Relaxed point defects in Ca3N2 (Ia-3)

Each is one defect in a periodic cell, named by the atoms that it adds and removes. Nearby atoms may have rearranged, and its site needn't be the most stable one. Unless it was free, the lattice is the bulk crystal's, which may come from another functional.

One N vacancy (Ca48N31, net moment 1 μB), relaxed in r2SCAN:
79
Lattice="0 0 -11.4022 0 11.4022 0 11.4022 11.4022 -11.4022" pbc="T T T"
Ca 10.196 13.162 -21.444
Ca 10.07 18.382 -21.049
N 10.906 11.373 -19.893
Ca 10.035 15.834 -18.868
Ca 7.45 18.434 -18.383
Ca 10.109 21.04 -18.42
Ca 9.587 12.737 -18.345
N 11.4 14.244 -17.545
N 8.524 10.94 -17.092
N 8.53 16.643 -17.119
N 5.73 14.192 -16.607
N 11.391 19.982 -16.641
Ca 9.63 18.446 -15.855
Ca 4.421 7.45 -15.773
Ca 6.95 9.63 -15.761
Ca 7.466 12.719 -15.81
Ca 10.124 15.348 -15.772
Ca 7.032 15.823 -15.354
Ca 10.059 10.154 -15.332
Ca 4.367 12.644 -15.289
N 5.241 5.686 -14.275
N 8.552 8.552 -14.253
N 8.552 14.253 -14.253
N 10.94 17.115 -14.281
N 6.163 11.391 -14.225
Ca 4.385 10.109 -13.167
Ca 10.071 12.682 -13.151
Ca 7.044 18.352 -13.174
Ca 4.432 15.339 -12.77
Ca 3.946 7.033 -12.681
Ca 7.473 10.059 -12.651
Ca 6.98 13.158 -12.734
Ca 9.637 15.787 -12.696
Ca 10.154 18.875 -12.745
Ca 1.76 12.763 -12.609
N 5.713 8.524 -11.865
N 11.373 14.314 -11.899
N 2.841 5.26 -11.404
N 2.911 10.906 -11.431
N 8.574 11.862 -11.387
N 8.58 17.566 -11.414
N 5.703 14.262 -10.961
N 0.015 8.574 -10.942
Ca 1.166 4.024 -10.164
Ca 4.024 12.64 -10.236
Ca 7.516 15.769 -10.16
Ca 1.764 7.069 -10.133
Ca 6.995 7.466 -10.086
Ca 4.459 9.587 -10.068
Ca 9.653 10.071 -10.122
Ca 4.463 4.535 -9.725
Ca 1.36 10.196 -9.642
Ca 7.069 12.672 -9.638
N 2.851 8.552 -8.552
N 8.552 8.552 -8.552
N 5.26 11.4 -8.561
N 8.552 14.253 -8.552
N 6.197 17.133 -8.613
N 0.441 5.703 -8.543
Ca 4.341 6.908 -7.461
Ca 7.033 10.124 -7.457
Ca 1.238 12.568 -7.378
Ca 6.908 15.344 -7.062
Ca 1.242 7.516 -7.035
Ca 3.937 10.035 -6.97
Ca 1.677 4.463 -6.867
Ca 4.535 13.079 -6.939
N 5.686 8.53 -6.161
N 2.79 6.197 -5.672
N 2.86 11.844 -5.699
Ca 3.941 4.341 -4.495
Ca 1.756 10.07 -4.422
Ca 1.269 1.764 -4.334
Ca 1.316 6.995 -3.936
N 2.851 2.851 -2.851
N 2.851 8.552 -2.851
N 0.46 11.417 -2.828
Ca 1.334 4.459 -1.815
Ca 1.28 9.653 -1.331
